Relaxed point defects in KRbNb2O6 (P4/mmm)

Each is one defect in a periodic cell, named by the atoms that it adds and removes. Nearby atoms may have rearranged, and its site needn't be the most stable one. Unless it was free, the lattice is the bulk crystal's, which may come from another functional.

O in place of one K atom (K7Nb16O49Rb8, charge -2, atomic moments summing to 0.8 μB), loosely relaxed in r2SCAN:
80
Lattice="7.5694 7.5694 0 -7.5694 7.5694 0 0 0 11.6719" pbc="T T T"
K 0.035 3.658 0.005
K -3.959 7.591 0.032
K 3.746 11.306 0.001
O -1.888 3.788 1.896
O 1.926 3.859 1.898
O -3.808 5.65 1.895
O -0.017 5.697 1.937
O -1.954 7.571 1.91
O 1.884 7.583 1.864
O 5.754 7.689 1.932
O -0.018 9.422 1.945
O -3.787 9.514 1.888
O 0.161 13.336 1.918
O 3.8 5.75 2.035
O 3.792 9.458 2.044
O 1.881 11.306 1.956
O -1.84 11.355 1.968
O 0.09 1.959 2.191
Nb -1.792 13.329 2.35
Nb -1.895 5.692 2.508
Nb 1.916 5.714 2.539
Nb -1.898 9.489 2.531
Nb -1.859 1.927 2.599
Nb 1.887 9.448 2.561
Nb 1.96 1.999 2.704
O -5.53 7.613 2.66
Nb 1.928 13.208 2.66
O -1.752 13.331 4.163
O -1.907 5.688 4.308
O 1.873 5.745 4.338
O -1.914 9.471 4.33
O -1.917 1.92 4.397
O 1.845 9.406 4.357
O 1.895 12.93 4.436
O 2.053 2.299 4.467
Rb -3.819 7.603 5.736
Rb -0.029 7.57 5.819
Rb 3.801 7.561 5.804
Rb -0.026 15.095 5.827
Rb 0.001 3.825 5.853
Rb 3.874 3.912 5.898
Rb -0.045 11.342 5.867
Rb 3.8 11.337 5.862
O -1.927 1.975 7.262
O -5.549 5.711 7.263
O 1.821 5.698 7.297
O -1.934 9.385 7.302
O 1.878 9.442 7.269
O -5.628 9.454 7.261
O -1.894 5.69 7.382
O 5.64 5.696 7.401
Nb -1.894 1.923 9.059
Nb -5.64 5.697 9.057
Nb 1.867 5.681 9.096
Nb -1.915 9.443 9.102
Nb -5.676 9.454 9.055
Nb 1.883 9.462 9.066
Nb -1.898 5.682 9.182
Nb 5.688 5.707 9.218
O 0.056 13.22 9.514
O 0.004 1.935 9.557
O -5.675 7.577 9.627
O 5.677 7.636 9.585
O -1.917 11.31 9.637
O 1.913 11.35 9.639
O 1.893 3.783 9.667
O 3.722 5.698 9.658
O 1.858 7.582 9.687
O -3.799 9.45 9.726
O -0.01 9.463 9.671
O 3.767 9.468 9.66
O -1.91 3.789 9.778
O -3.782 5.677 9.799
O -0.011 5.663 9.794
O -1.911 7.566 9.795
K 3.809 3.844 11.647
K 3.868 7.603 11.644
K 0.036 11.437 11.627
O -1.841 13.288 11.622
K -0.005 7.592 11.661

O in place of one Nb atom (K8Nb15O49Rb8, charge +1), loosely relaxed in r2SCAN:
80
Lattice="7.5694 7.5694 0 -7.5694 7.5694 0 0 0 11.6719" pbc="T T T"
K 0.056 7.528 0.01
K 3.725 7.519 0.008
K -0.003 15.119 0.002
O -0.247 1.804 1.809
O -5.674 7.413 1.776
O -3.569 9.37 1.792
O 3.713 9.476 1.85
O 0.054 9.482 1.873
O -1.849 11.344 1.935
O 1.889 11.46 1.894
O -1.954 3.775 1.965
O 0.123 5.455 1.962
O 3.648 5.451 1.976
O -1.69 7.468 2.016
O 5.455 7.454 2.026
O -3.715 5.681 2.129
O -0.073 13.249 2.138
O 1.874 3.547 2.179
O 1.883 7.596 2.166
Nb -1.884 9.419 2.547
Nb -1.821 5.622 2.632
Nb 5.604 5.608 2.635
Nb -5.68 5.777 2.624
Nb 5.641 9.408 2.555
Nb 1.888 9.619 2.555
Nb 1.885 5.795 2.709
O 1.962 2.362 2.771
O 1.992 2.38 4.052
O -2.023 9.47 4.35
O 1.899 9.68 4.347
O -1.813 1.872 4.363
O -1.769 5.633 4.419
O 5.56 5.604 4.423
O -5.677 5.905 4.43
O 1.877 5.762 4.494
Rb -3.776 3.833 5.822
Rb -3.737 7.564 5.796
Rb 3.778 7.643 5.845
Rb 7.51 7.558 5.795
Rb 0.007 11.401 5.821
Rb -0.045 3.804 5.894
Rb 0.013 7.636 5.857
Rb -3.729 11.398 5.952
O -5.69 9.435 7.182
O -1.842 5.699 7.327
O 1.886 5.694 7.317
O 5.661 5.706 7.325
O -1.799 9.449 7.303
O 1.902 9.477 7.324
O 5.598 9.461 7.312
O 1.889 13.206 7.289
Nb -5.681 9.428 8.983
Nb -1.871 5.674 9.112
Nb 1.892 5.66 9.099
Nb 5.667 5.678 9.11
Nb -1.863 9.449 9.087
Nb 1.895 9.464 9.111
Nb 5.653 9.45 9.096
Nb 1.894 13.237 9.069
O 0 1.844 9.594
O 1.891 3.728 9.626
O -5.677 7.562 9.641
O -3.784 9.417 9.573
O -1.882 3.767 9.703
O 3.77 5.631 9.733
O -3.773 5.676 9.661
O -1.853 7.559 9.727
O 1.892 7.555 9.689
O 5.639 7.558 9.734
O 0.016 9.457 9.746
O 3.771 9.458 9.749
O -1.9 11.337 9.69
O 1.894 11.36 9.71
O -0.007 13.249 9.675
O 0.018 5.632 9.754
K 0.043 3.641 11.65
K -3.833 11.222 11.638
K -3.778 3.839 11.658
K -3.787 7.543 11.658
K -0.006 11.406 11.657

O in place of one Nb atom (K8Nb15O49Rb8, charge -1, atomic moments summing to 1.7 μB), loosely relaxed in r2SCAN:
80
Lattice="7.5694 7.5694 0 -7.5694 7.5694 0 0 0 11.6719" pbc="T T T"
K 3.648 3.723 0.026
K -3.898 7.652 0.025
K -0.083 7.666 0.022
K -0.074 11.281 0.013
O -0.16 1.876 1.732
O 1.771 4.137 1.664
O -5.76 7.215 1.66
O 1.91 7.676 1.755
O 1.908 11.242 1.753
O 3.874 9.462 1.941
O -3.717 5.527 1.952
O 3.841 5.806 1.953
O -0.102 5.971 2.034
O -2.133 7.687 2.009
O -2.091 11.238 1.959
O -0.088 12.973 2.03
O 5.826 7.539 2.142
O -1.727 3.801 2.174
O -0.041 9.454 2.232
O -4.028 9.562 2.319
Nb 1.883 5.743 2.487
Nb 1.952 9.46 2.527
Nb 1.894 13.175 2.484
Nb -1.882 1.882 2.645
Nb -1.908 5.736 2.644
Nb -1.909 13.17 2.625
Nb -1.896 9.465 2.742
O -5.229 9.414 2.992
O 1.906 5.596 4.308
O -5.651 5.746 4.306
O -5.143 9.412 4.305
O 2.056 9.462 4.33
O -1.914 5.776 4.442
O -1.92 13.123 4.422
O -1.802 1.868 4.454
O -1.861 9.465 4.53
Rb 0.046 3.804 5.676
Rb -7.515 7.533 5.671
Rb -3.761 3.791 5.808
Rb 3.8 7.549 5.813
Rb 0.064 7.573 5.808
Rb 0.06 11.358 5.814
Rb 3.798 3.839 5.878
Rb -3.749 7.497 5.905
O 1.818 1.878 7.212
O -1.847 5.749 7.333
O 1.853 5.78 7.325
O -1.902 9.485 7.318
O 1.925 9.489 7.323
O 5.668 9.452 7.279
O 1.904 13.149 7.322
O -1.902 13.181 7.321
Nb 1.841 1.89 9.011
Nb -1.891 5.713 9.12
Nb 1.867 5.713 9.116
Nb -1.924 9.476 9.103
Nb 1.9 9.475 9.117
Nb 5.676 9.46 9.065
Nb -1.91 13.218 9.109
Nb 1.887 13.219 9.113
O -1.887 3.807 9.621
O 1.818 3.795 9.571
O 5.675 7.544 9.635
O -5.736 7.558 9.596
O -3.863 9.468 9.615
O -0.014 9.482 9.644
O -0.026 1.883 9.69
O -3.793 5.698 9.713
O 3.753 5.667 9.71
O 3.809 9.463 9.703
O -0.02 13.175 9.7
O -0.021 5.751 9.769
O -1.944 7.613 9.756
O 1.894 7.605 9.752
O -1.96 11.333 9.777
O 1.913 11.339 9.778
K -0.046 3.798 11.643
K -0.031 15.102 11.642
K -3.684 3.766 11.662
K 3.873 7.586 11.661

O in place of one Nb atom (K8Nb15O49Rb8, charge -3, atomic moments summing to 1.7 μB), loosely relaxed in r2SCAN:
80
Lattice="7.5694 7.5694 0 -7.5694 7.5694 0 0 0 11.6719" pbc="T T T"
K 0.009 3.78 0.047
K 7.531 7.54 0.038
K -3.754 7.561 0.041
K -3.733 3.845 0.096
K 3.766 3.764 0.053
K -0.025 7.547 0.092
K 3.822 7.536 0.094
K -0.032 11.413 0.097
O -0.253 1.87 1.644
O -5.682 7.286 1.585
O 1.886 3.978 1.713
O -3.566 9.442 1.698
O 1.898 7.573 1.927
O 0.008 9.483 1.904
O 3.787 9.476 1.892
O 1.906 11.368 1.905
O -0.03 5.717 2.017
O 3.816 5.702 2.021
O -1.868 11.398 2.027
O -1.916 3.836 2.068
O -3.717 5.655 2.086
O -1.822 7.537 2.064
O 5.614 7.518 2.089
O -0.056 13.203 2.116
Nb -1.826 1.896 2.542
Nb 1.893 5.588 2.543
Nb -5.67 5.744 2.536
Nb -1.966 9.47 2.547
Nb 1.895 9.462 2.483
Nb -1.868 5.687 2.684
Nb 5.656 5.668 2.688
O -5.714 9.398 3.157
O 1.899 9.472 4.312
O -1.64 1.9 4.383
O 1.871 1.882 4.394
O 1.888 5.431 4.386
O -5.664 5.956 4.376
O -2.131 9.474 4.389
O -1.853 5.688 4.508
O 5.632 5.651 4.512
Rb -3.788 3.789 5.632
Rb 0.026 7.592 5.65
Rb 0.013 11.351 5.641
Rb 3.768 7.584 5.656
Rb -0.04 3.826 5.811
Rb 3.812 3.818 5.808
Rb -3.728 7.531 5.803
Rb 7.514 7.516 5.794
O 1.886 1.888 7.208
O -1.873 5.68 7.33
O 5.662 5.664 7.33
O 1.887 5.819 7.33
O -1.757 9.479 7.328
O 5.537 9.474 7.326
O 1.89 13.111 7.32
O 1.901 9.472 7.394
Nb 1.89 1.889 9.008
Nb -1.884 5.68 9.116
Nb 1.892 5.712 9.116
Nb 5.67 5.673 9.117
Nb -1.858 9.468 9.114
Nb 5.643 9.466 9.112
Nb 1.893 13.216 9.106
Nb 1.897 9.47 9.186
O -0.004 1.884 9.581
O 1.888 3.783 9.576
O -5.68 7.565 9.579
O -3.784 9.457 9.578
O -1.886 3.789 9.709
O -3.778 5.68 9.69
O 0.006 5.684 9.72
O 3.779 5.674 9.717
O -1.877 7.575 9.702
O 5.663 7.568 9.693
O -1.897 11.354 9.724
O -0.004 13.241 9.689
O 1.897 7.58 9.794
O 0.008 9.474 9.794
O 3.784 9.473 9.803
O 1.9 11.359 9.802

O in place of one Nb atom (K8Nb15O49Rb8, charge -2, atomic moments summing to 0.9 μB), loosely relaxed in r2SCAN:
80
Lattice="7.5694 7.5694 0 -7.5694 7.5694 0 0 0 11.6719" pbc="T T T"
K -3.611 3.781 0.029
K 3.955 7.553 0.032
K 3.563 3.681 0.061
K -3.994 7.693 0.063
K -0.071 7.684 0.061
K -0.055 11.245 0.053
O -0.415 1.892 1.3
O 1.653 4.165 1.664
O -5.878 7.22 1.699
O 1.969 7.68 1.733
O 1.974 11.236 1.742
O -3.745 5.646 1.888
O 3.818 5.689 1.926
O -2.154 7.771 1.916
O 3.958 9.453 1.925
O -2.104 11.163 1.863
O -0.12 6.092 2.145
O -0.092 12.851 2.125
O 5.763 7.422 2.329
O 0.028 9.452 2.31
O -1.809 3.916 2.374
O -4.122 9.592 2.395
Nb -1.726 1.883 2.547
Nb 1.878 5.75 2.487
Nb 2.062 9.459 2.512
Nb 1.893 13.179 2.486
Nb -1.949 5.794 2.677
Nb -1.848 9.47 2.726
Nb -1.933 13.118 2.66
O -5.331 9.448 3.037
O 1.954 5.602 4.316
O -5.592 5.732 4.313
O 2.178 9.449 4.322
O -1.376 1.869 4.357
O -5.259 9.435 4.365
O -1.997 5.924 4.478
O -1.872 9.47 4.531
O -1.964 12.988 4.462
Rb -3.668 3.809 5.71
Rb 0.074 3.849 5.658
Rb -7.473 7.485 5.651
Rb 3.908 7.526 5.704
Rb 0.096 7.599 5.74
Rb 0.096 11.321 5.757
Rb 3.772 3.794 5.878
Rb -3.781 7.56 5.906
O 1.81 1.875 7.213
O -1.872 5.815 7.324
O 1.9 5.83 7.326
O 5.611 9.449 7.253
O -1.912 13.113 7.318
O 1.934 13.109 7.327
O -1.886 9.474 7.353
O 1.937 9.478 7.356
Nb 1.816 1.889 9.01
Nb 5.659 9.456 9.04
Nb -1.903 5.742 9.108
Nb 1.882 5.73 9.114
Nb -1.93 9.467 9.138
Nb 1.912 9.466 9.149
Nb -1.913 13.181 9.104
Nb 1.894 13.198 9.116
O -1.895 3.826 9.55
O 1.786 3.808 9.55
O -5.771 7.546 9.576
O 5.679 7.52 9.568
O -3.885 9.467 9.614
O -0.048 1.887 9.66
O 3.758 5.643 9.728
O -3.801 5.711 9.735
O -0.026 5.795 9.713
O -0.006 9.466 9.666
O 3.827 9.456 9.748
O -0.021 13.125 9.681
O -1.971 7.62 9.82
O 1.924 7.602 9.809
O -1.971 11.312 9.827
O 1.936 11.326 9.814
K -0.13 3.921 11.629
K -0.104 14.991 11.642

Rb in place of one O atom (K8Nb16O47Rb9, charge +1, atomic moments summing to 1.5 μB), loosely relaxed in r2SCAN:
80
Lattice="7.5694 7.5694 0 -7.5694 7.5694 0 0 0 11.6719" pbc="T T T"
O -1.798 3.727 1.834
O 1.798 3.727 1.834
O -3.762 5.694 1.846
O 3.762 5.694 1.847
O -3.693 9.461 1.843
O 0 9.477 1.828
O 3.693 9.46 1.842
O 0 5.654 1.851
O -1.881 11.356 1.926
O 1.881 11.356 1.926
O -1.859 7.565 1.99
O 1.859 7.565 1.99
O -5.796 7.67 1.951
O 5.796 7.67 1.95
O 0 13.29 1.96
Nb -5.633 5.647 2.473
Nb 5.634 5.648 2.473
Nb -1.867 5.675 2.501
Nb 1.867 5.675 2.501
Nb -5.469 9.517 2.516
Nb 5.47 9.517 2.516
Nb -1.817 9.46 2.551
Nb 1.818 9.46 2.55
Rb 0.001 0.042 4.311
O -5.59 5.65 4.266
O -1.879 5.633 4.289
O 1.878 5.633 4.289
O 5.591 5.65 4.266
O -1.815 9.469 4.343
O 1.816 9.469 4.343
O -5.54 9.555 4.314
O 5.54 9.555 4.313
Rb 0 3.836 5.796
Rb -3.721 7.573 5.809
Rb 0 7.56 5.805
Rb 3.721 7.573 5.809
Rb 0.001 11.331 5.819
Rb -3.762 11.372 5.803
Rb 3.763 11.372 5.803
Rb 0 0.009 7.261
O -5.583 5.595 7.308
O 5.584 5.594 7.308
O -1.906 5.685 7.279
O 1.906 5.685 7.279
O -1.895 9.48 7.305
O 1.896 9.48 7.305
O -5.567 9.552 7.308
O 5.567 9.552 7.308
Nb -5.619 5.631 9.102
Nb 5.62 5.631 9.102
Nb -1.885 5.695 9.068
Nb 1.886 5.695 9.069
Nb -5.615 9.522 9.1
Nb -1.881 9.465 9.093
Nb 1.881 9.464 9.093
Nb 5.615 9.522 9.1
O 0 1.894 9.573
O -5.679 7.576 9.59
O 5.679 7.576 9.59
O 0 13.265 9.573
O -1.901 3.814 9.716
O 1.901 3.814 9.716
O -3.761 5.688 9.733
O 0 5.683 9.655
O 3.762 5.688 9.733
O -1.885 7.576 9.675
O 1.885 7.576 9.674
O -3.761 9.47 9.747
O 0 9.474 9.695
O 3.762 9.47 9.748
O -1.894 11.348 9.746
O 1.894 11.348 9.746
K 0 0.007 11.568
K -3.788 3.798 11.638
K 0 3.781 11.573
K 3.789 3.798 11.638
K -3.771 7.576 11.629
K 0 7.563 11.633
K 3.771 7.575 11.629
K 0.001 11.395 11.638

Rb in place of one O atom (K8Nb16O47Rb9, charge +3), loosely relaxed in r2SCAN:
80
Lattice="7.5694 7.5694 0 -7.5694 7.5694 0 0 0 11.6719" pbc="T T T"
O -3.477 9.476 1.688
O 0 9.464 1.739
O 3.477 9.476 1.686
O -1.755 3.606 1.84
O 1.755 3.606 1.839
O 0 5.578 1.861
O -3.772 5.688 1.892
O 3.772 5.688 1.89
O -5.833 7.814 1.881
O 5.834 7.815 1.883
O 0 13.407 1.917
O -1.816 7.522 2.185
O 1.816 7.522 2.185
O -1.804 11.404 2.18
O 1.804 11.404 2.181
Nb -1.859 5.607 2.53
Nb 1.859 5.607 2.529
Nb -5.665 5.722 2.504
Nb 5.664 5.722 2.502
Nb -5.175 9.501 2.472
Nb 5.174 9.502 2.47
Nb -1.721 9.445 2.621
Nb 1.721 9.445 2.62
Rb -0.002 0.435 4.261
O -1.855 5.464 4.291
O 1.855 5.465 4.29
O -5.671 5.906 4.269
O 5.668 5.905 4.268
O -5.155 9.494 4.256
O 5.15 9.494 4.255
O -1.709 9.462 4.394
O 1.71 9.461 4.394
Rb -3.694 7.556 5.921
Rb 0 7.577 5.914
Rb 3.694 7.556 5.921
Rb -3.724 11.371 5.883
Rb 0.001 11.386 5.886
Rb 3.725 11.371 5.884
Rb 0.001 3.856 5.959
Rb 0.002 15.065 7.193
O -1.892 5.673 7.259
O 1.893 5.672 7.259
O -5.593 9.529 7.252
O -1.859 9.491 7.314
O 1.86 9.491 7.313
O 5.595 9.528 7.25
O -1.995 13.13 7.288
O 1.997 13.129 7.289
Nb -1.881 5.683 9.047
Nb 1.883 5.682 9.048
Nb -5.618 9.503 9.046
Nb 5.619 9.503 9.045
Nb -1.869 9.46 9.099
Nb 1.87 9.46 9.099
Nb -1.948 13.185 9.078
Nb 1.95 13.185 9.079
O 0.001 1.883 9.525
O 0.001 13.261 9.546
O 0.001 5.655 9.646
O -5.669 7.567 9.554
O 5.67 7.567 9.553
O -1.905 3.794 9.681
O 1.906 3.794 9.682
O -3.757 5.678 9.705
O 3.759 5.678 9.704
O -1.871 7.561 9.666
O 1.872 7.561 9.665
O -3.762 9.462 9.71
O 0.001 9.468 9.742
O 3.763 9.462 9.709
O -1.885 11.347 9.759
O 1.887 11.347 9.76
K 0 0.021 11.461
K 0 3.74 11.499
K -3.751 7.541 11.548
K 3.752 7.541 11.547
K -3.803 3.827 11.568
K 3.805 3.826 11.568
K 0.001 7.514 11.604
K 0.001 11.425 11.622

Rb in place of one O atom (K8Nb16O47Rb9, charge +2, atomic moments summing to 0.9 μB), loosely relaxed in r2SCAN:
80
Lattice="7.5694 7.5694 0 -7.5694 7.5694 0 0 0 11.6719" pbc="T T T"
O -3.481 9.47 1.677
O 3.481 9.47 1.676
O -1.767 3.599 1.802
O 1.767 3.599 1.802
O 0 9.463 1.765
O 0 5.555 1.859
O -3.778 5.691 1.87
O 3.778 5.691 1.87
O -5.837 7.831 1.855
O 5.837 7.831 1.855
O 0 13.414 1.894
O -1.811 7.516 2.191
O 1.811 7.516 2.19
O -1.805 11.408 2.198
O 1.805 11.408 2.199
Nb -1.862 5.615 2.528
Nb 1.862 5.615 2.528
Nb -5.665 5.723 2.502
Nb 5.665 5.722 2.501
Nb -5.173 9.51 2.46
Nb 5.173 9.51 2.459
Nb -1.727 9.448 2.64
Nb 1.728 9.448 2.64
Rb -0.001 0.426 4.221
O -1.868 5.467 4.3
O 1.868 5.467 4.3
O -5.67 5.914 4.277
O 5.67 5.913 4.276
O -5.173 9.509 4.256
O 5.171 9.508 4.255
O -1.724 9.455 4.425
O 1.725 9.455 4.425
Rb -3.716 11.371 5.848
Rb 0.001 11.389 5.838
Rb 3.716 11.371 5.848
Rb 0 3.861 5.914
Rb -3.682 7.555 5.868
Rb 0 7.571 5.872
Rb 3.681 7.555 5.868
Rb 0.001 15.06 7.156
O -1.885 5.681 7.268
O 1.886 5.68 7.268
O -5.592 9.529 7.254
O -1.851 9.484 7.332
O 1.852 9.485 7.332
O 5.594 9.528 7.253
O -1.996 13.12 7.295
O 1.997 13.12 7.296
Nb -5.619 9.501 9.047
Nb 5.62 9.501 9.046
Nb -1.88 5.683 9.055
Nb 1.881 5.683 9.056
Nb -1.867 9.457 9.115
Nb 1.868 9.457 9.115
Nb -1.948 13.182 9.083
Nb 1.948 13.182 9.083
O 0 1.881 9.524
O -5.669 7.565 9.549
O 5.67 7.565 9.549
O 0 13.262 9.549
O -1.905 3.793 9.679
O 1.906 3.793 9.68
O -3.758 5.676 9.706
O 0 5.657 9.659
O 3.759 5.676 9.706
O -1.872 7.558 9.682
O 1.873 7.558 9.682
O -3.764 9.462 9.715
O 3.765 9.462 9.714
O 0.001 9.464 9.763
O -1.882 11.346 9.771
O 1.883 11.346 9.771
K 0 0.023 11.472
K 0 3.736 11.513
K -3.808 3.829 11.589
K 3.809 3.829 11.59
K -3.752 7.54 11.571
K 0.001 7.514 11.648
K 3.752 7.54 11.571
K 0 11.417 11.662

K in place of one O atom (K9Nb16O47Rb8, charge +1), loosely relaxed in r2SCAN:
80
Lattice="7.5694 7.5694 0 -7.5694 7.5694 0 0 0 11.6719" pbc="T T T"
K -3.743 3.772 0.017
K 0.01 7.53 0.015
K 3.784 7.563 0.007
K -0.007 11.366 0.012
O -3.656 9.389 1.839
O 3.811 5.681 1.903
O -5.604 7.441 1.861
O 5.685 7.539 1.889
O 0.009 9.464 1.926
O 1.898 11.342 1.935
O -1.808 3.711 1.952
O 0.075 5.58 1.955
O 1.886 7.589 1.952
O 3.769 9.454 1.958
O -1.886 11.346 2.013
O 0.016 13.235 2.025
O 0.032 1.829 2.084
O -3.726 5.595 2.051
O -1.805 7.512 2.068
O 1.975 3.754 2.171
Nb -5.581 9.367 2.194
Nb 5.642 9.384 2.541
Nb -1.845 5.628 2.573
Nb 1.968 5.726 2.558
Nb -1.845 9.444 2.588
Nb 1.884 9.47 2.568
Nb -1.871 13.227 2.573
Nb 1.918 13.195 2.595
K 0.183 3.602 4.2
O 5.665 9.414 4.339
O -1.745 5.521 4.368
O 1.925 5.731 4.355
O 5.658 5.699 4.364
O -1.87 9.465 4.382
O 1.878 9.472 4.359
O 1.909 13.211 4.389
Rb -3.749 7.531 5.78
Rb 0.019 7.576 5.835
Rb 3.764 7.591 5.817
Rb 3.786 11.327 5.836
Rb 0.042 11.312 5.857
Rb -3.664 11.403 5.867
Rb -0.046 15.012 5.87
Rb -0.06 3.831 7.107
O -5.606 9.389 7.234
O 5.673 5.679 7.336
O -2.022 5.81 7.345
O 1.998 5.781 7.323
O 5.568 9.336 7.324
O -1.85 9.441 7.324
O 1.923 13.196 7.323
O 1.902 9.46 7.352
Nb -5.624 9.406 9.046
Nb -1.943 5.727 9.135
Nb 1.95 5.723 9.115
Nb 5.629 9.396 9.116
Nb -1.865 9.458 9.114
Nb 1.893 9.463 9.142
Nb -1.88 13.232 9.127
Nb 1.9 13.216 9.112
O 0.016 1.873 9.542
O 1.903 3.766 9.543
O -1.862 3.77 9.572
O 0.012 5.652 9.589
O -5.651 7.54 9.68
O -3.759 9.44 9.681
O 0.014 9.457 9.743
O -1.883 11.343 9.715
O 0.013 13.232 9.7
O -3.787 5.651 9.788
O 3.807 5.664 9.767
O 5.689 7.54 9.779
O -1.865 7.577 9.784
O 1.9 7.575 9.776
O 3.782 9.453 9.784
O 1.907 11.342 9.752
K 0.056 3.726 11.608
K -7.531 7.554 11.645
K -3.783 11.326 11.648
K -3.732 7.515 11.659

K in place of one O atom (K9Nb16O47Rb8, charge +3), loosely relaxed in r2SCAN:
80
Lattice="7.5694 7.5694 0 -7.5694 7.5694 0 0 0 11.6719" pbc="T T T"
O -1.751 3.621 1.821
O 1.751 3.621 1.821
O -3.509 9.48 1.766
O 0 9.471 1.77
O 3.507 9.48 1.762
O 0 5.59 1.87
O -3.786 5.701 1.889
O 3.786 5.701 1.887
O -5.873 7.83 1.865
O 5.874 7.831 1.868
O -0.001 13.392 1.862
O -1.823 7.527 2.176
O 1.823 7.527 2.175
O -1.808 11.404 2.222
O 1.807 11.405 2.223
Nb -1.865 5.611 2.522
Nb 1.864 5.612 2.522
Nb -5.679 5.732 2.493
Nb 5.677 5.729 2.492
Nb -5.235 9.509 2.486
Nb 5.23 9.511 2.488
Nb -1.729 9.441 2.641
Nb 1.729 9.442 2.641
K -0.002 0.339 4.151
O -1.867 5.46 4.282
O 1.868 5.461 4.281
O -5.722 5.964 4.254
O 5.718 5.961 4.254
O -5.339 9.48 4.272
O 5.334 9.481 4.272
O -1.727 9.437 4.416
O 1.727 9.437 4.415
Rb 0 3.836 5.935
Rb -3.711 7.558 5.908
Rb 0 7.564 5.939
Rb 3.71 7.559 5.908
Rb -3.74 11.354 5.865
Rb 0.001 11.374 5.891
Rb 3.742 11.354 5.865
Rb 0.003 15.07 7.048
O -5.583 9.532 7.246
O 5.587 9.53 7.245
O -1.901 5.677 7.259
O 1.902 5.676 7.26
O -1.864 9.488 7.316
O 1.865 9.488 7.316
O -2.004 13.125 7.27
O 2.007 13.124 7.271
Nb -1.885 5.684 9.049
Nb 1.887 5.683 9.049
Nb -5.62 9.501 9.038
Nb 5.622 9.501 9.037
Nb -1.872 9.46 9.102
Nb 1.873 9.46 9.101
Nb -1.947 13.187 9.06
Nb 1.949 13.188 9.061
O 0.001 1.887 9.512
O -5.669 7.566 9.535
O 5.67 7.566 9.534
O 0.001 13.261 9.514
O 0.001 5.663 9.641
O -1.907 3.795 9.676
O 1.908 3.795 9.677
O -3.762 5.68 9.708
O 3.764 5.68 9.707
O -1.876 7.563 9.674
O 1.877 7.563 9.673
O -3.766 9.465 9.714
O 0.001 9.468 9.74
O 3.767 9.465 9.712
O -1.885 11.35 9.756
O 1.887 11.35 9.756
K 0.001 0.017 11.429
K 0 3.751 11.484
K -3.805 3.817 11.574
K 3.806 3.816 11.575
K 0 7.523 11.605
K -3.763 7.558 11.556
K 3.763 7.558 11.554
K 0 11.415 11.616

K in place of one O atom (K9Nb16O47Rb8, charge +2, atomic moments summing to 0.7 μB), loosely relaxed in r2SCAN:
80
Lattice="7.5694 7.5694 0 -7.5694 7.5694 0 0 0 11.6719" pbc="T T T"
O -3.778 9.394 1.675
O 0.122 1.891 1.779
O -1.836 7.54 1.821
O 5.737 7.529 1.818
O -1.845 3.773 1.928
O 3.781 5.632 1.948
O 1.914 7.594 1.941
O -1.861 11.354 1.878
O 0.1 5.542 2.024
O -3.853 5.751 1.964
O 0.003 9.448 2.014
O 3.826 9.434 2.005
O 1.929 11.333 1.975
O 0.107 13.325 2.013
Nb -5.593 9.4 2.377
Nb 5.708 9.392 2.44
Nb -1.932 5.7 2.462
Nb -1.895 9.448 2.46
Nb -1.868 13.224 2.507
Nb 1.905 9.475 2.603
Nb 1.945 5.779 2.669
Nb 1.899 13.17 2.766
O 2.058 3.683 2.879
O -5.602 7.646 3.155
O -1.727 1.807 4.226
O -1.922 5.708 4.248
O -2.05 9.428 4.235
K -0.055 3.847 4.301
O -1.895 13.241 4.287
O 1.864 6.021 4.431
O 1.905 9.457 4.383
O 1.881 12.755 4.489
Rb -3.772 7.48 5.774
Rb 3.808 7.604 5.826
Rb -3.705 11.424 5.812
Rb -0.006 14.969 5.822
Rb -0.013 7.626 5.876
Rb -0.027 11.24 5.908
Rb 3.796 11.254 5.926
Rb -0.012 3.776 7.188
O -5.573 9.373 7.208
O -1.989 5.761 7.299
O 2.017 5.753 7.296
O 5.587 9.326 7.313
O -1.867 9.428 7.301
O 1.915 9.408 7.328
O -1.876 13.229 7.297
O 1.927 13.201 7.282
Nb -5.602 9.39 9.017
Nb -1.93 5.71 9.092
Nb 1.97 5.708 9.084
Nb -1.858 9.446 9.091
Nb 1.906 9.434 9.115
Nb 5.637 9.378 9.105
Nb -1.858 13.213 9.088
Nb 1.911 13.2 9.066
O 0.033 1.872 9.522
O 1.909 3.757 9.543
O -1.864 3.759 9.57
O 0.019 5.65 9.551
O -3.783 5.639 9.74
O 3.831 5.656 9.722
O -5.643 7.535 9.655
O -1.872 7.563 9.746
O -3.753 9.446 9.677
O 0.024 9.433 9.715
O -1.857 11.331 9.698
O 1.92 11.323 9.68
O 0.034 13.218 9.678
O 5.71 7.522 9.754
O 1.921 7.551 9.757
O 3.792 9.431 9.776
K 0.028 3.779 11.521
K 3.787 3.788 11.576
K -7.504 7.535 11.566
K -3.783 7.516 11.564
K 0.062 7.524 11.645
K 3.782 7.536 11.666
K 3.779 11.341 11.664
K 0.069 11.354 11.659
